Relaxed structures: TiCuAl

In TiCuAl, every Ti atom was replaced by Ni, Zr, Nb or W. Each began in the structure of TiCuAl, and the atoms and the lattice relaxed within its symmetry.

TiCuAl (Imma), spin-polarized, relaxed in PBEsol:
{"group": "Imma", "cell": {"a": 4.894, "b": 5.065, "c": 6.875}, "sites": [["Al", "4a", 0, 0, 0], ["Cu", "4d", 0.25, 0.25, 0.75], ["Ti", "4e", 0, 0.25, 0.3743]]}

NiCuAl (Imma), unstable to distortion according to a learned potential, relaxed in r2SCAN:
{"group": "Imma", "cell": {"a": 4.594, "b": 5.07, "c": 6.385}, "sites": [["Al", "4a", 0, 0, 0], ["Cu", "4d", 0.25, 0.25, 0.75], ["Ni", "4e", 0, 0.25, 0.3718]]}

NiCuAl (Imma), unstable to distortion according to a learned potential, relaxed in PBEsol:
{"group": "Imma", "cell": {"a": 4.588, "b": 5.076, "c": 6.35}, "sites": [["Al", "4a", 0, 0, 0], ["Cu", "4d", 0.25, 0.25, 0.75], ["Ni", "4e", 0, 0.25, 0.3727]]}

ZrCuAl (Imma), spin-polarized, relaxed in r2SCAN:
{"group": "Imma", "cell": {"a": 5.161, "b": 5.244, "c": 7.203}, "sites": [["Al", "4a", 0, 0, 0], ["Cu", "4d", 0.25, 0.25, 0.75], ["Zr", "4e", 0, 0.25, 0.375]]}

ZrCuAl (Imma), spin-polarized, relaxed in PBEsol:
{"group": "Imma", "cell": {"a": 5.095, "b": 5.217, "c": 7.163}, "sites": [["Al", "4a", 0, 0, 0], ["Cu", "4d", 0.25, 0.25, 0.75], ["Zr", "4e", 0, 0.25, 0.3752]]}

NbCuAl (Imma), relaxed in PBEsol:
{"group": "Imma", "cell": {"a": 4.899, "b": 5.058, "c": 6.917}, "sites": [["Al", "4a", 0, 0, 0], ["Cu", "4d", 0.25, 0.25, 0.75], ["Nb", "4e", 0, 0.25, 0.372]]}

WCuAl (Imma), relaxed in PBEsol:
{"group": "Imma", "cell": {"a": 4.76, "b": 4.945, "c": 6.741}, "sites": [["Al", "4a", 0, 0, 0], ["Cu", "4d", 0.25, 0.25, 0.75], ["W", "4e", 0, 0.25, 0.3711]]}

ZrCuAl (Imma), held on the lattice of TiCuAl, spin-polarized, relaxed in r2SCAN:
{"group": "Imma", "cell": {"a": 4.949, "b": 5.079, "c": 6.909}, "sites": [["Al", "4a", 0, 0, 0], ["Cu", "4d", 0.25, 0.25, 0.75], ["Zr", "4e", 0, 0.25, 0.3757]]}

ZrCuAl (Imma), held on the lattice of TiCuAl, spin-polarized, relaxed in PBEsol:
{"group": "Imma", "cell": {"a": 4.894, "b": 5.065, "c": 6.875}, "sites": [["Al", "4a", 0, 0, 0], ["Cu", "4d", 0.25, 0.25, 0.75], ["Zr", "4e", 0, 0.25, 0.3748]]}
